Relaxed surfaces of NbMoO4 (I41md)

Miller indices refer to the conventional cell with roughly a = 6.9 Å, c = 5.8 Å. A slab's termination, or an adsorbate's site, needn't be the most stable one. Unless it was free, the lattice is the bulk crystal's, which may come from another functional.

A (100) slab (16 Mo, 16 Nb and 64 O atoms), relaxed in r2SCAN:
96
Lattice="8.9647 0 0 -1.5529 8.832 0 0 0 28.1748" pbc="T T F"
O 4.512 0.037 7.403
O 6.37 2.258 7.363
O -0.747 4.453 7.403
O 1.111 6.674 7.363
Nb 7.277 3.338 8.5
Nb 2.018 7.754 8.5
O -0.092 1.973 8.749
O 3.874 2.472 8.696
O 1.74 4.259 8.735
O 3.614 6.389 8.749
O 7.58 6.888 8.696
O 5.446 8.675 8.735
O 1.952 0.245 8.759
Mo 5.435 1.151 8.777
O 5.658 4.661 8.758
Mo 0.177 5.567 8.777
Mo 1.923 2.297 9.11
Mo 5.629 6.713 9.11
Nb 3.681 4.393 9.234
Nb 7.387 8.809 9.234
O 6.386 2.272 10.173
O 8.181 4.414 10.218
O 1.127 6.688 10.173
O 2.922 8.83 10.218
O 1.876 2.235 10.954
O 5.582 6.651 10.954
O 0.037 0.034 11.076
O 3.743 4.45 11.075
Mo 6.421 2.306 12.115
Mo 1.162 6.722 12.115
Nb 8.132 4.343 12.167
Nb 2.873 8.758 12.167
O 6.517 0.195 12.269
O 4.332 2.032 12.269
O 8.426 2.339 12.298
O 6.108 4.293 12.302
O 1.258 4.611 12.269
O -0.927 6.448 12.269
O 3.167 6.755 12.298
O 0.849 8.709 12.303
Mo 1.037 1.229 12.547
Mo 4.743 5.645 12.547
Nb 2.72 3.238 12.553
Nb 6.426 7.653 12.553
O 0.011 0.004 13.903
O 3.717 4.42 13.903
O 1.88 2.238 14.043
O 5.586 6.654 14.043
O 6.362 2.238 14.132
O 1.103 6.654 14.132
O 4.493 0.004 14.272
O -0.766 4.42 14.272
Mo 5.519 1.229 15.628
Nb 7.203 3.238 15.621
Mo 0.26 5.645 15.628
Nb 1.944 7.653 15.621
O 2.034 0.195 15.906
O -0.15 2.032 15.906
O 3.944 2.339 15.876
O 1.626 4.293 15.872
O 5.74 4.611 15.906
O 3.556 6.448 15.906
O 7.65 6.755 15.876
O 5.332 8.709 15.872
Nb 3.649 4.343 16.008
Nb 7.355 8.758 16.008
Mo 1.939 2.306 16.06
Mo 5.645 6.722 16.06
O 4.52 0.034 17.099
O -0.739 4.45 17.099
O 6.358 2.235 17.221
O 1.099 6.651 17.221
O 1.904 2.272 18.002
O 3.699 4.414 17.957
O 5.61 6.688 18.002
O 7.405 8.83 17.957
Nb 8.163 4.393 18.941
Nb 2.904 8.809 18.941
Mo 6.405 2.297 19.064
Mo 1.146 6.713 19.064
O 6.434 0.245 19.416
Mo 0.953 1.151 19.398
O 4.39 1.973 19.426
O 6.223 4.259 19.44
O 1.175 4.661 19.416
Mo 4.659 5.567 19.398
O -0.868 6.389 19.426
O 0.964 8.675 19.44
O 8.357 2.472 19.478
O 3.098 6.888 19.478
Nb 2.794 3.338 19.675
Nb 6.5 7.754 19.675
O 0.029 0.037 20.771
O 1.888 2.258 20.812
O 3.735 4.453 20.771
O 5.593 6.674 20.812
